Relaxed structures from a DFT study of the aqueous oxidation of the Si-Si bond of SiF-Si under the dimer of a nine-atom cage cut from Si(100) and capped with H (a cluster model of silicon) by HO2⁻; 3 further explicit waters, multistep oxidation

They can include metastable forms and fragments. Learned potentials proposed many of the starting structures.

The reactants' complex (1 F, 20 H, 5 O and 9 Si atoms, charge -1, singlet), relaxed in B3LYP-D4 in a continuum of water:
35
pbc="F F F"
F -2.584 -0.778 0.92
Si -1.724 -0.09 -0.313
Si -2.506 -0.774 -2.425
Si -0.56 -0.399 -3.693
Si 0.985 -1.59 -2.384
Si 0.576 -0.683 -0.251
Si 1.697 1.384 -0.244
Si 0.19 2.708 -1.468
Si 0.001 1.885 -3.665
Si -1.817 2.262 -0.324
O 0.872 -1.42 4.975
O 0.825 -1.426 3.51
O -1.407 -2.704 2.874
O -0.385 0.86 2.984
O 3.264 -0.691 2.83
H -3.69 0.003 -2.877
H -2.843 -2.225 -2.442
H -0.677 -0.887 -5.095
H 0.668 -3.044 -2.429
H 2.397 -1.401 -2.813
H 0.925 -1.599 0.862
H 3.042 1.289 -0.872
H 1.853 1.938 1.128
H 0.536 4.157 -1.49
H -1.039 2.664 -4.393
H 1.295 2.076 -4.378
H -1.793 2.849 1.041
H -3.022 2.759 -1.042
H 0.101 0.001 3.18
H -0.557 -2.223 3.115
H -1.862 -2.102 2.266
H 0.312 1.49 2.749
H 1.204 -2.308 5.183
H 2.328 -0.987 3.063
H 3.396 -0.992 1.919

The products' complex (1 F, 20 H, 5 O and 9 Si atoms, charge -1, singlet), relaxed in B3LYP-D4 in a continuum of water:
35
pbc="F F F"
F 2.831 -1.958 0.746
Si 1.532 -0.971 0.489
Si 0.647 -0.432 2.633
Si 0.598 1.918 2.66
Si 2.56 2.472 1.487
Si 2.41 1.057 -0.385
Si 0.821 2.048 -1.795
Si -1.306 2.147 -0.798
Si -1.22 2.799 1.463
Si -2.552 0.169 -1.064
O -1.998 -1.089 -0.147
O 0.475 -1.701 -0.46
O 0.048 -4.344 -0.368
O -2.713 -3.812 -0.172
O 0.461 -1.772 -3.133
H -0.69 -1.037 2.88
H 1.567 -0.888 3.716
H 0.574 2.477 4.043
H 2.619 3.913 1.118
H 3.763 2.157 2.308
H 3.71 0.899 -1.099
H 0.713 1.304 -3.083
H 1.253 3.436 -2.128
H -2.086 3.196 -1.524
H -2.501 2.417 2.124
H -1.123 4.286 1.52
H -2.583 -0.19 -2.511
H -3.95 0.424 -0.628
H -1.018 -1.344 -0.259
H 0.491 -1.706 -2.139
H 0.324 -4.695 -1.228
H -2.615 -2.836 -0.158
H 0.26 -3.37 -0.408
H -1.783 -4.119 -0.259
H 0.479 -0.855 -3.441

An intermediate (1 F, 20 H, 5 O and 9 Si atoms, charge -1, singlet), relaxed in B3LYP-D4 in a continuum of water:
35
pbc="F F F"
F 2.168 -2.184 0.03
Si 0.696 -1.204 -0.15
Si 1.879 0.837 -0.261
Si 0.487 2.381 -1.348
Si -1.399 2.124 0.017
Si -1.624 -0.215 -0.026
Si -2.735 -0.534 -2.076
Si -0.906 -0.51 -3.533
Si 0.047 1.637 -3.532
Si 0.439 -2.033 -2.357
O 1.075 -2.673 2.226
O 0.143 -1.858 1.387
O -1.033 -0.639 3.594
O 0.697 1.468 3.749
O 2.563 -0.663 3.653
H 3.201 0.682 -0.938
H 2.161 1.367 1.105
H 1.053 3.762 -1.386
H -2.598 2.88 -0.447
H -1.055 2.633 1.378
H -2.544 -0.636 1.076
H -3.772 0.495 -2.373
H -3.4 -1.867 -2.161
H -1.202 -0.937 -4.931
H 1.315 1.634 -4.318
H -0.88 2.588 -4.213
H -0.291 -3.339 -2.346
H 1.743 -2.288 -3.037
H 2.032 -1.348 3.197
H -1.97 -0.467 3.421
H -0.698 -1.071 2.775
H 0.675 1.936 2.9
H -0.023 0.793 3.681
H 1.779 -2.875 1.569
H 1.978 0.125 3.671
